Relaxed structures from a DFT study of these cases:
- tetrakis(dimethylamido)molybdenum adsorbed on a full inhibitor layer of aniline (bound by aniline → C6H6N* + ½ H2; 4.5 per nm²) on bare TiN(100)
- the reaction [C6H6N]* + Mo(NMe2)4 → NMe2* + [C6H6N]Mo(NMe2)3 (Mo(NMe2)4 = tetrakis(dimethylamido)molybdenum) at a full inhibitor layer of aniline (bound by aniline → C6H6N* + ½ H2; 4.5 per nm²) on bare TiN(100)
- the reaction Mo(NMe2)4 → C8H23MoN4* + H* (by C-H scission, on the surface's metal atoms; Mo(NMe2)4 = tetrakis(dimethylamido)molybdenum) at a full inhibitor layer of aniline (bound by aniline → C6H6N* + ½ H2; 4.5 per nm²) on bare TiN(100)
- tetrakis(dimethylamido)molybdenum adsorbed on a full inhibitor layer of aniline (bound by aniline → C6H6N* + ½ H2; 4.5 per nm²), less one molecule per cell, on bare TiN(100)
- the reaction Mo(NMe2)4 → C8H23MoN4* + H* (by C-H scission, on the surface's metal atoms; Mo(NMe2)4 = tetrakis(dimethylamido)molybdenum) at a full inhibitor layer of aniline (bound by aniline → C6H6N* + ½ H2; 4.5 per nm²), less one molecule per cell, on bare TiN(100)
- the reaction [C6H5N]H* + Mo(NMe2)4 → [C6H5N]Mo(NMe2)3* + HNMe2 (Mo(NMe2)4 = tetrakis(dimethylamido)molybdenum) at a full inhibitor layer of aniline (bound by aniline → C6H6N* + ½ H2; 4.5 per nm²), less one molecule per cell, on bare TiN(100)

They can include metastable forms and reference structures, such as a clean host or a free molecule. Learned potentials proposed many of the starting structures, and made any amorphous part.

A slab (C50H66MoN91Ti80), relaxed in r2SCAN+rVV10 with the first 80 atoms held:
288
Lattice="13.3585 0 0 0 13.3585 0 0 0 30" pbc="T T F"
N 0 0 6
N 6.679 0 6
Ti 4.676 0.668 6
Ti 11.355 0.668 6
N 2.672 1.336 6
N 9.351 1.336 6
Ti 0.668 2.004 6
Ti 7.347 2.004 6
N 5.343 2.672 6
N 12.023 2.672 6
Ti 3.34 3.34 6
Ti 10.019 3.34 6
N 1.336 4.008 6
N 8.015 4.008 6
Ti 6.011 4.676 6
Ti 12.691 4.676 6
N 4.008 5.343 6
N 10.687 5.343 6
Ti 2.004 6.011 6
Ti 8.683 6.011 6
N 0 6.679 6
N 6.679 6.679 6
Ti 4.676 7.347 6
Ti 11.355 7.347 6
N 2.672 8.015 6
N 9.351 8.015 6
Ti 0.668 8.683 6
Ti 7.347 8.683 6
N 5.343 9.351 6
N 12.023 9.351 6
Ti 3.34 10.019 6
Ti 10.019 10.019 6
N 1.336 10.687 6
N 8.015 10.687 6
Ti 6.011 11.355 6
Ti 12.691 11.355 6
N 4.008 12.023 6
N 10.687 12.023 6
Ti 2.004 12.691 6
Ti 8.683 12.691 6
Ti 0 0 8.112
Ti 6.679 0 8.112
N 4.676 0.668 8.112
N 11.355 0.668 8.112
Ti 2.672 1.336 8.112
Ti 9.351 1.336 8.112
N 0.668 2.004 8.112
N 7.347 2.004 8.112
Ti 5.343 2.672 8.112
Ti 12.023 2.672 8.112
N 3.34 3.34 8.112
N 10.019 3.34 8.112
Ti 1.336 4.008 8.112
Ti 8.015 4.008 8.112
N 6.011 4.676 8.112
N 12.691 4.676 8.112
Ti 4.008 5.343 8.112
Ti 10.687 5.343 8.112
N 2.004 6.011 8.112
N 8.683 6.011 8.112
Ti 0 6.679 8.112
Ti 6.679 6.679 8.112
N 4.676 7.347 8.112
N 11.355 7.347 8.112
Ti 2.672 8.015 8.112
Ti 9.351 8.015 8.112
N 0.668 8.683 8.112
N 7.347 8.683 8.112
Ti 5.343 9.351 8.112
Ti 12.023 9.351 8.112
N 3.34 10.019 8.112
N 10.019 10.019 8.112
Ti 1.336 10.687 8.112
Ti 8.015 10.687 8.112
N 6.011 11.355 8.112
N 12.691 11.355 8.112
Ti 4.008 12.023 8.112
Ti 10.687 12.023 8.112
N 2.004 12.691 8.112
N 8.683 12.691 8.112
N 0 0.005 10.24
Ti 4.7 0.654 10.218
Ti 11.353 0.663 10.231
N 2.68 1.33 10.235
N 9.354 1.331 10.238
Ti 0.682 2.032 10.218
Ti 7.357 2 10.235
N 5.342 2.678 10.241
N 12.018 2.678 10.24
Ti 3.316 3.352 10.222
Ti 9.994 3.357 10.218
Ti 6.054 4.688 10.228
Ti 12.728 4.686 10.227
N 4.006 5.343 10.248
N 10.686 5.346 10.248
Ti 1.96 5.999 10.224
Ti 8.641 6.008 10.221
Ti 4.697 7.332 10.222
Ti 11.378 7.335 10.225
N 2.676 8.006 10.234
N 9.355 8.01 10.24
Ti 0.671 8.68 10.231
Ti 7.348 8.682 10.233
N 12.015 9.35 10.24
N 5.337 9.358 10.242
Ti 3.308 10.032 10.228
Ti 9.988 10.034 10.221
Ti 12.729 11.335 10.225
Ti 6.051 11.369 10.236
N 4.014 12.021 10.246
N 10.688 12.022 10.246
Ti 1.99 12.675 10.225
Ti 8.643 12.681 10.222
N 6.678 0.007 10.262
N 1.338 4.007 10.256
N 8.018 4.002 10.253
N 6.675 6.687 10.258
N 13.355 6.684 10.26
N 1.337 10.681 10.26
N 8.015 10.682 10.257
Ti 9.359 1.337 12.228
Ti 2.678 1.351 12.227
Ti 5.354 2.663 12.222
Ti 12.028 2.662 12.225
Ti 3.995 5.34 12.239
Ti 10.68 5.348 12.236
Ti 2.658 8.02 12.224
Ti 9.337 8.02 12.233
Ti 5.352 9.347 12.225
Ti 12.034 9.35 12.23
Ti 3.989 12.029 12.243
Ti 10.692 12.026 12.232
Ti 13.355 13.353 12.227
N 4.649 0.669 12.322
N 0.662 1.992 12.336
N 7.353 2.008 12.337
N 3.362 3.329 12.345
N 10.043 3.33 12.335
N 6.006 4.679 12.325
N 12.679 4.677 12.339
N 2.015 6.008 12.333
N 8.693 6.021 12.319
N 4.644 7.348 12.326
N 11.326 7.348 12.334
N 0.67 8.683 12.327
N 7.347 8.686 12.335
N 3.352 10.017 12.345
N 10.04 10.019 12.33
N 6.007 11.359 12.349
N 8.699 12.698 12.331
N 11.358 0.667 12.394
N 12.682 11.36 12.366
N 2.003 12.703 12.352
Ti 1.352 3.982 12.528
Ti 8.049 4.003 12.507
Ti 6.647 6.672 12.501
Ti 13.333 6.661 12.511
Ti 1.353 10.682 12.522
Ti 8.05 10.689 12.524
Ti 6.652 13.348 12.516
H 2.959 8.552 14.303
H 2.131 1.375 14.404
H 9.771 8.591 14.381
N 6.563 0.205 14.497
N 1.361 3.967 14.502
N 8.12 4.131 14.469
H 5.186 4.543 14.481
N 6.577 6.831 14.489
N 13.307 6.842 14.487
N 1.358 10.686 14.535
N 8.11 10.704 14.507
H 9.278 1.706 14.573
H 11.855 4.594 14.629
H 5.191 11.268 14.625
H 7.786 5.062 14.719
H 7.072 1.042 14.771
H 1.08 4.889 14.831
H 0.522 7.64 14.756
H 7.111 7.638 14.805
H 0.876 11.492 14.922
H 7.642 11.536 14.862
C 2.545 8.705 15.295
C 9.26 8.722 15.334
C 2.084 1.816 15.397
C 5.211 5.049 15.44
C 8.998 2.133 15.534
C 1.781 9.866 15.544
C 8.44 9.854 15.528
C 5.197 11.84 15.548
C 1.619 3.138 15.558
C 8.402 3.407 15.587
C 11.928 5.145 15.562
C 5.922 6.26 15.555
C 12.681 6.336 15.599
C 5.892 13.067 15.588
H 11.91 0.602 15.8
H 10.537 11.822 15.8
H 3.469 6.93 16.042
H 13.341 12.969 16.143
H 10.181 6.984 16.17
H 12.023 10.917 16.165
H 2.83 0.024 16.301
C 2.918 7.826 16.298
H 4.155 3.479 16.436
C 9.565 7.851 16.369
C 2.443 1.023 16.476
C 12.501 0.145 16.609
H 9.726 0.433 16.613
C 4.658 4.431 16.553
H 4.169 10.323 16.645
C 11.193 11.479 16.617
C 9.275 1.415 16.687
H 10.819 3.692 16.664
C 11.369 4.622 16.718
C 4.641 11.295 16.697
C 5.93 0.391 16.824
C 5.998 6.845 16.835
C 12.815 6.983 16.844
C 7.986 10.085 16.847
H 6.43 1.354 16.877
C 1.459 3.591 16.888
C 8.112 3.925 16.87
H 7.667 4.911 16.944
H 6.512 7.791 16.943
H 0.016 7.91 16.889
C 1.494 10.134 16.904
H 7.358 10.949 17.034
H 1.09 4.599 17.053
H 12.923 0.945 17.219
H 10.61 10.794 17.237
H 0.947 11.04 17.154
N 11.677 12.609 17.399
C 2.614 8.108 17.622
C 9.102 8.097 17.656
C 2.309 1.505 17.774
C 4.769 5.009 17.813
C 8.985 1.949 17.936
C 11.513 5.274 17.939
C 5.44 6.223 17.939
C 8.324 9.23 17.881
C 1.929 9.284 17.909
C 4.716 11.966 17.913
C 1.799 2.789 17.963
C 8.4 3.21 18.014
C 12.244 6.458 17.989
C 5.356 13.204 17.958
H 8.502 12.647 18.333
H 2.916 7.431 18.409
H 11.6 2.258 18.503
H 9.343 7.412 18.46
H 2.6 0.889 18.616
H 4.338 4.517 18.677
H 9.212 1.397 18.838
H 11.055 4.866 18.832
H 4.282 11.529 18.805
H 5.409 0.399 18.89
H 5.529 6.7 18.91
H 12.362 6.987 18.93
H 7.951 9.435 18.879
H 1.724 9.531 18.942
H 1.685 3.184 18.967
H 8.165 3.644 18.98
H 12.926 9.507 19.108
H 1.403 11.563 19.332
Mo 11.479 12.637 19.321
C 8.427 12.373 19.384
H 7.758 11.507 19.454
C 11.809 2.299 19.57
H 12.731 2.877 19.711
N 9.73 12.05 19.937
H 7.942 13.199 19.924
H 11.428 9.785 20.002
C 12.504 9.97 20.008
N 11.963 0.967 20.124
H 10.991 2.849 20.058
N 12.759 11.404 20.068
C 0.806 11.752 20.232
H 0.897 12.813 20.466
H 12.939 9.466 20.882
H 1.247 11.174 21.055
H 9.023 10.598 21.293
C 9.601 11.533 21.292
C 12.266 1.028 21.548
H 13.197 1.583 21.721
H 10.582 11.328 21.724
H 9.076 12.243 21.946
H 12.383 0.024 21.96
H 11.47 1.541 22.104

A slab (C42H42N87Ti80), relaxed in r2SCAN+rVV10 with the first 80 atoms held:
251
Lattice="13.3585 0 0 0 13.3585 0 0 0 27.5" pbc="T T F"
N 0 0 6
N 6.679 0 6
Ti 4.676 0.668 6
Ti 11.355 0.668 6
N 2.672 1.336 6
N 9.351 1.336 6
Ti 0.668 2.004 6
Ti 7.347 2.004 6
N 5.343 2.672 6
N 12.023 2.672 6
Ti 3.34 3.34 6
Ti 10.019 3.34 6
N 1.336 4.008 6
N 8.015 4.008 6
Ti 6.011 4.676 6
Ti 12.691 4.676 6
N 4.008 5.343 6
N 10.687 5.343 6
Ti 2.004 6.011 6
Ti 8.683 6.011 6
N 0 6.679 6
N 6.679 6.679 6
Ti 4.676 7.347 6
Ti 11.355 7.347 6
N 2.672 8.015 6
N 9.351 8.015 6
Ti 0.668 8.683 6
Ti 7.347 8.683 6
N 5.343 9.351 6
N 12.023 9.351 6
Ti 3.34 10.019 6
Ti 10.019 10.019 6
N 1.336 10.687 6
N 8.015 10.687 6
Ti 6.011 11.355 6
Ti 12.691 11.355 6
N 4.008 12.023 6
N 10.687 12.023 6
Ti 2.004 12.691 6
Ti 8.683 12.691 6
Ti 0 0 8.112
Ti 6.679 0 8.112
N 4.676 0.668 8.112
N 11.355 0.668 8.112
Ti 2.672 1.336 8.112
Ti 9.351 1.336 8.112
N 0.668 2.004 8.112
N 7.347 2.004 8.112
Ti 5.343 2.672 8.112
Ti 12.023 2.672 8.112
N 3.34 3.34 8.112
N 10.019 3.34 8.112
Ti 1.336 4.008 8.112
Ti 8.015 4.008 8.112
N 6.011 4.676 8.112
N 12.691 4.676 8.112
Ti 4.008 5.343 8.112
Ti 10.687 5.343 8.112
N 2.004 6.011 8.112
N 8.683 6.011 8.112
Ti 0 6.679 8.112
Ti 6.679 6.679 8.112
N 4.676 7.347 8.112
N 11.355 7.347 8.112
Ti 2.672 8.015 8.112
Ti 9.351 8.015 8.112
N 0.668 8.683 8.112
N 7.347 8.683 8.112
Ti 5.343 9.351 8.112
Ti 12.023 9.351 8.112
N 3.34 10.019 8.112
N 10.019 10.019 8.112
Ti 1.336 10.687 8.112
Ti 8.015 10.687 8.112
N 6.011 11.355 8.112
N 12.691 11.355 8.112
Ti 4.008 12.023 8.112
Ti 10.687 12.023 8.112
N 2.004 12.691 8.112
N 8.683 12.691 8.112
N 13.357 0.006 10.237
Ti 4.7 0.652 10.218
Ti 11.348 0.665 10.232
N 2.681 1.331 10.234
N 9.352 1.331 10.236
Ti 0.683 2.035 10.215
Ti 7.36 2 10.233
N 5.343 2.678 10.243
N 12.018 2.679 10.238
Ti 3.318 3.354 10.222
Ti 9.991 3.355 10.22
Ti 6.055 4.689 10.23
Ti 12.729 4.689 10.225
N 10.685 5.347 10.248
Ti 1.961 5.999 10.227
Ti 8.638 6.007 10.221
Ti 4.7 7.331 10.226
Ti 11.381 7.335 10.222
N 2.678 8.006 10.242
N 9.356 8.009 10.24
Ti 0.672 8.678 10.231
Ti 7.346 8.682 10.234
N 12.015 9.35 10.241
N 5.336 9.357 10.244
Ti 3.308 10.032 10.232
Ti 9.987 10.034 10.219
Ti 12.729 11.334 10.222
Ti 6.05 11.365 10.234
N 4.014 12.02 10.248
N 10.688 12.022 10.245
Ti 1.99 12.674 10.222
Ti 8.641 12.683 10.219
N 6.677 0.005 10.259
N 1.34 4.009 10.255
N 8.018 4.002 10.255
N 4.008 5.344 10.251
N 6.676 6.687 10.261
N 13.357 6.685 10.26
N 1.337 10.68 10.259
N 8.015 10.681 10.255
Ti 9.351 1.334 12.238
Ti 2.679 1.352 12.224
Ti 5.357 2.661 12.225
Ti 12.029 2.663 12.221
Ti 3.997 5.341 12.243
Ti 10.681 5.35 12.236
Ti 2.662 8.022 12.231
Ti 9.341 8.022 12.228
Ti 5.352 9.345 12.23
Ti 12.032 9.349 12.23
Ti 3.987 12.028 12.248
Ti 10.691 12.027 12.229
Ti 13.354 13.356 12.221
N 4.648 0.668 12.322
N 0.662 1.996 12.325
N 7.352 2.003 12.326
N 3.363 3.328 12.343
N 10.042 3.338 12.326
N 6.01 4.677 12.336
N 12.679 4.68 12.333
N 2.016 6.007 12.339
N 8.695 6.018 12.328
N 4.648 7.347 12.335
N 11.326 7.349 12.33
N 0.67 8.68 12.327
N 7.35 8.687 12.337
N 10.039 10.016 12.329
N 6.007 11.357 12.341
N 2.002 12.705 12.341
N 8.697 12.697 12.322
N 11.358 0.668 12.389
N 3.348 10.016 12.358
N 12.678 11.363 12.354
Ti 1.353 3.982 12.54
Ti 8.05 4.002 12.523
Ti 6.653 6.669 12.524
Ti 13.332 6.664 12.529
Ti 1.346 10.682 12.526
Ti 8.051 10.686 12.539
Ti 6.652 13.346 12.517
H 2.08 1.325 14.353
H 9.79 1.9 14.354
H 9.629 8.513 14.447
H 2.892 8.576 14.444
N 6.568 0.178 14.484
N 1.345 3.931 14.501
N 8.108 3.994 14.492
H 5.031 4.65 14.486
N 6.604 6.822 14.503
N 13.285 6.831 14.497
N 1.265 10.716 14.518
N 8.128 10.752 14.501
H 11.756 4.62 14.602
H 5.208 11.229 14.63
H 7.111 0.991 14.77
H 0.512 7.614 14.785
H 7.206 7.58 14.824
H 7.707 11.626 14.815
H 7.663 4.836 14.853
H 1.079 4.851 14.851
H 0.723 11.505 14.858
C 9.279 2.021 15.307
C 1.92 1.715 15.354
C 2.47 8.801 15.422
C 9.226 8.781 15.423
C 1.495 3.046 15.538
C 8.464 3.154 15.511
C 5.11 5.143 15.45
C 11.853 5.152 15.545
C 5.157 11.84 15.526
C 5.932 6.282 15.575
C 12.642 6.317 15.601
C 1.663 9.946 15.578
C 8.493 9.975 15.57
C 5.837 13.072 15.557
H 10.24 0.301 16.142
H 2.48 13.201 16.226
C 9.61 1.16 16.346
H 3.461 7.141 16.33
H 10.101 7.062 16.347
C 2.113 0.846 16.416
H 3.9 3.677 16.43
C 2.852 8.019 16.501
C 9.549 7.98 16.508
H 10.741 3.689 16.635
C 4.502 4.568 16.558
H 4.092 10.357 16.639
C 11.303 4.61 16.698
C 4.553 11.335 16.671
C 5.811 0.444 16.762
H 6.308 1.407 16.796
C 8.045 3.404 16.838
C 1.247 3.448 16.869
C 6.087 6.828 16.867
C 12.807 6.93 16.859
H 0.032 7.84 16.921
C 1.286 10.275 16.9
C 8.137 10.345 16.887
H 7.438 4.281 17.035
H 6.705 7.711 16.991
H 7.575 11.262 17.037
H 0.917 4.465 17.052
H 0.678 11.161 17.061
C 9.166 1.413 17.637
C 1.863 1.268 17.717
C 4.676 5.114 17.825
C 2.476 8.371 17.793
C 9.177 8.357 17.792
C 1.422 2.574 17.927
C 8.399 2.555 17.871
C 11.491 5.218 17.934
C 4.564 12.054 17.86
C 5.187 13.3 17.889
C 5.475 6.249 17.965
C 12.246 6.387 18.001
C 1.698 9.512 17.978
C 8.479 9.551 17.968
H 9.423 0.742 18.447
H 2.02 0.593 18.548
H 9.43 7.729 18.637
H 2.783 7.761 18.633
H 4.2 4.658 18.684
H 4.093 11.646 18.745
H 5.19 0.53 18.8
H 11.061 4.78 18.826
H 8.059 2.78 18.875
H 1.216 2.921 18.933
H 5.621 6.695 18.943
H 12.4 6.886 18.952
H 1.396 9.806 18.977
H 8.182 9.863 18.964

A slab (C50H66MoN91Ti80, net moment 0.5 μB), relaxed in r2SCAN+rVV10 with the first 80 atoms held:
288
Lattice="13.3585 0 0 0 13.3585 0 0 0 30" pbc="T T F"
N 0 0 6
N 6.679 0 6
Ti 4.676 0.668 6
Ti 11.355 0.668 6
N 2.672 1.336 6
N 9.351 1.336 6
Ti 0.668 2.004 6
Ti 7.347 2.004 6
N 5.343 2.672 6
N 12.023 2.672 6
Ti 3.34 3.34 6
Ti 10.019 3.34 6
N 1.336 4.008 6
N 8.015 4.008 6
Ti 6.011 4.676 6
Ti 12.691 4.676 6
N 4.008 5.343 6
N 10.687 5.343 6
Ti 2.004 6.011 6
Ti 8.683 6.011 6
N 0 6.679 6
N 6.679 6.679 6
Ti 4.676 7.347 6
Ti 11.355 7.347 6
N 2.672 8.015 6
N 9.351 8.015 6
Ti 0.668 8.683 6
Ti 7.347 8.683 6
N 5.343 9.351 6
N 12.023 9.351 6
Ti 3.34 10.019 6
Ti 10.019 10.019 6
N 1.336 10.687 6
N 8.015 10.687 6
Ti 6.011 11.355 6
Ti 12.691 11.355 6
N 4.008 12.023 6
N 10.687 12.023 6
Ti 2.004 12.691 6
Ti 8.683 12.691 6
Ti 0 0 8.112
Ti 6.679 0 8.112
N 4.676 0.668 8.112
N 11.355 0.668 8.112
Ti 2.672 1.336 8.112
Ti 9.351 1.336 8.112
N 0.668 2.004 8.112
N 7.347 2.004 8.112
Ti 5.343 2.672 8.112
Ti 12.023 2.672 8.112
N 3.34 3.34 8.112
N 10.019 3.34 8.112
Ti 1.336 4.008 8.112
Ti 8.015 4.008 8.112
N 6.011 4.676 8.112
N 12.691 4.676 8.112
Ti 4.008 5.343 8.112
Ti 10.687 5.343 8.112
N 2.004 6.011 8.112
N 8.683 6.011 8.112
Ti 0 6.679 8.112
Ti 6.679 6.679 8.112
N 4.676 7.347 8.112
N 11.355 7.347 8.112
Ti 2.672 8.015 8.112
Ti 9.351 8.015 8.112
N 0.668 8.683 8.112
N 7.347 8.683 8.112
Ti 5.343 9.351 8.112
Ti 12.023 9.351 8.112
N 3.34 10.019 8.112
N 10.019 10.019 8.112
Ti 1.336 10.687 8.112
Ti 8.015 10.687 8.112
N 6.011 11.355 8.112
N 12.691 11.355 8.112
Ti 4.008 12.023 8.112
Ti 10.687 12.023 8.112
N 2.004 12.691 8.112
N 8.683 12.691 8.112
N 0 0.005 10.239
Ti 4.7 0.654 10.217
Ti 11.353 0.663 10.231
N 2.68 1.33 10.235
N 9.354 1.331 10.237
Ti 0.682 2.032 10.218
Ti 7.357 2 10.235
N 5.342 2.678 10.241
N 12.018 2.678 10.24
Ti 3.316 3.352 10.222
Ti 9.994 3.356 10.218
Ti 6.054 4.688 10.228
Ti 12.728 4.686 10.227
N 4.006 5.343 10.248
N 10.686 5.346 10.248
Ti 1.96 5.999 10.225
Ti 8.641 6.008 10.22
Ti 4.696 7.332 10.222
Ti 11.378 7.335 10.225
N 2.676 8.005 10.234
N 9.356 8.01 10.239
Ti 0.671 8.679 10.231
Ti 7.348 8.682 10.233
N 12.015 9.35 10.24
N 5.337 9.358 10.242
Ti 3.308 10.032 10.228
Ti 9.988 10.033 10.221
Ti 12.728 11.335 10.224
Ti 6.051 11.368 10.237
N 4.014 12.02 10.246
N 10.688 12.022 10.246
Ti 1.99 12.675 10.225
Ti 8.643 12.681 10.221
N 6.678 0.007 10.263
N 1.338 4.007 10.256
N 8.018 4.002 10.253
N 6.675 6.687 10.257
N 13.355 6.684 10.26
N 1.337 10.681 10.26
N 8.015 10.682 10.258
Ti 9.359 1.337 12.227
Ti 2.678 1.351 12.225
Ti 5.354 2.663 12.222
Ti 12.028 2.662 12.225
Ti 3.995 5.34 12.239
Ti 10.68 5.347 12.235
Ti 2.657 8.019 12.223
Ti 9.338 8.019 12.231
Ti 5.352 9.347 12.225
Ti 12.034 9.35 12.229
Ti 3.989 12.029 12.242
Ti 10.692 12.026 12.231
Ti 13.355 13.353 12.226
N 4.649 0.669 12.322
N 0.662 1.992 12.336
N 7.353 2.008 12.338
N 3.362 3.328 12.346
N 10.042 3.33 12.336
N 6.006 4.678 12.326
N 12.678 4.677 12.34
N 2.015 6.008 12.334
N 8.693 6.021 12.318
N 4.644 7.348 12.326
N 11.326 7.348 12.334
N 0.669 8.683 12.328
N 7.347 8.686 12.335
N 3.352 10.017 12.345
N 10.04 10.018 12.331
N 6.007 11.358 12.35
N 8.699 12.697 12.332
N 11.358 0.667 12.395
N 12.681 11.36 12.366
N 2.003 12.703 12.352
Ti 1.352 3.981 12.525
Ti 8.049 4.003 12.503
Ti 6.647 6.672 12.498
Ti 13.332 6.66 12.508
Ti 1.353 10.683 12.515
Ti 8.051 10.689 12.52
Ti 6.652 13.348 12.512
H 2.96 8.56 14.305
H 2.127 1.374 14.408
H 9.772 8.596 14.386
N 6.562 0.208 14.498
N 1.361 3.966 14.503
N 8.121 4.139 14.469
H 5.186 4.547 14.485
N 6.578 6.834 14.489
N 13.31 6.842 14.49
N 1.358 10.691 14.535
N 8.109 10.706 14.509
H 9.271 1.711 14.584
H 11.849 4.599 14.632
H 5.191 11.27 14.628
H 7.787 5.07 14.715
H 7.067 1.048 14.771
H 1.081 4.89 14.831
H 0.525 7.639 14.758
H 7.111 7.643 14.804
H 0.878 11.499 14.921
H 7.636 11.536 14.862
C 2.546 8.712 15.297
C 9.262 8.729 15.339
C 2.077 1.814 15.4
C 5.21 5.055 15.443
C 8.991 2.142 15.543
C 1.781 9.873 15.544
C 8.439 9.859 15.53
C 1.615 3.138 15.559
C 8.399 3.419 15.589
C 11.927 5.149 15.565
C 5.922 6.267 15.555
C 12.684 6.337 15.6
C 5.197 11.844 15.551
C 5.891 13.071 15.589
H 11.89 0.606 15.794
H 10.509 11.821 15.81
H 3.471 6.939 16.044
H 13.327 12.981 16.136
H 10.188 6.994 16.178
H 12.005 10.925 16.158
H 2.82 0.022 16.306
C 2.92 7.834 16.3
H 4.151 3.49 16.442
C 9.569 7.859 16.376
C 2.433 1.022 16.48
C 12.486 0.155 16.601
H 9.705 0.443 16.628
C 4.656 4.441 16.557
H 4.17 10.326 16.649
C 11.176 11.482 16.618
C 9.261 1.428 16.699
H 10.811 3.701 16.665
C 11.366 4.628 16.721
C 4.641 11.299 16.7
C 5.926 0.398 16.825
C 5.997 6.854 16.835
C 12.822 6.982 16.848
C 7.982 10.089 16.849
H 6.422 1.362 16.877
C 1.455 3.591 16.89
C 8.109 3.943 16.871
H 7.668 4.93 16.941
H 6.512 7.801 16.941
H 0.028 7.906 16.893
C 1.494 10.141 16.905
H 7.349 10.95 17.034
H 1.088 4.6 17.055
H 12.905 0.957 17.209
H 10.603 10.795 17.245
H 0.948 11.048 17.154
N 11.667 12.614 17.393
C 2.616 8.117 17.625
C 9.105 8.105 17.663
C 2.299 1.503 17.778
C 4.765 5.022 17.816
C 8.969 1.967 17.946
C 11.514 5.277 17.943
C 5.438 6.236 17.939
C 8.322 9.236 17.885
C 1.931 9.292 17.91
C 4.714 11.972 17.915
C 1.792 2.79 17.965
C 8.39 3.231 18.018
C 12.25 6.458 17.993
C 5.352 13.211 17.959
H 8.502 12.659 18.322
H 2.919 7.44 18.412
H 11.591 2.253 18.497
H 9.345 7.421 18.467
H 2.59 0.888 18.62
H 4.332 4.532 18.68
H 11.053 4.873 18.835
H 4.28 11.535 18.808
H 5.401 0.409 18.89
H 9.188 1.416 18.851
H 5.526 6.715 18.909
H 12.373 6.985 18.934
H 7.944 9.438 18.882
H 1.726 9.538 18.943
H 1.68 3.186 18.969
H 8.153 3.67 18.982
H 12.913 9.537 19.051
H 1.398 11.574 19.316
Mo 11.475 12.644 19.309
H 7.763 11.511 19.435
C 8.427 12.379 19.37
C 11.811 2.296 19.562
H 12.734 2.873 19.694
N 9.731 12.057 19.926
H 7.942 13.2 19.915
H 11.419 9.798 19.957
C 12.496 9.981 19.961
N 11.971 0.964 20.117
H 10.996 2.843 20.057
N 12.756 11.413 20.053
C 0.804 11.757 20.218
H 0.897 12.815 20.463
H 12.933 9.459 20.823
H 1.243 11.169 21.035
H 9.026 10.598 21.272
C 9.605 11.531 21.278
C 12.275 1.02 21.541
H 13.207 1.575 21.712
H 10.587 11.322 21.706
H 9.083 12.239 21.937
H 12.394 0.016 21.95
H 11.48 1.532 22.098
